Relaxed crystal structures

Sb2S3 (Pnma), relaxed in rev-vdW-DF2:
{"group": "Pnma", "cell": {"a": 11.384, "b": 3.872, "c": 11.102}, "sites": [["Sb", "4c", 0.0245, 0.25, 0.1732], ["Sb", "4c", 0.3487, 0.25, 0.965], ["S", "4c", 0.0499, 0.25, 0.6257], ["S", "4c", 0.2089, 0.25, 0.3074], ["S", "4c", 0.3753, 0.25, 0.559]]}

Sb3O4F (P2/c), relaxed in r2SCAN+rVV10:
{"group": "P2/c", "cell": {"a": 9.404, "b": 4.965, "c": 5.452, "beta": 88.73}, "sites": [["Sb", "2e", 0, 0.1975, 0.25], ["Sb", "4g", 0.3161, 0.2729, 0.65], ["O", "4g", 0.1177, 0.0959, 0.5841], ["O", "4g", 0.2411, 0.427, 0.9587], ["F", "2f", 0.5, 0.4317, 0.25]]}
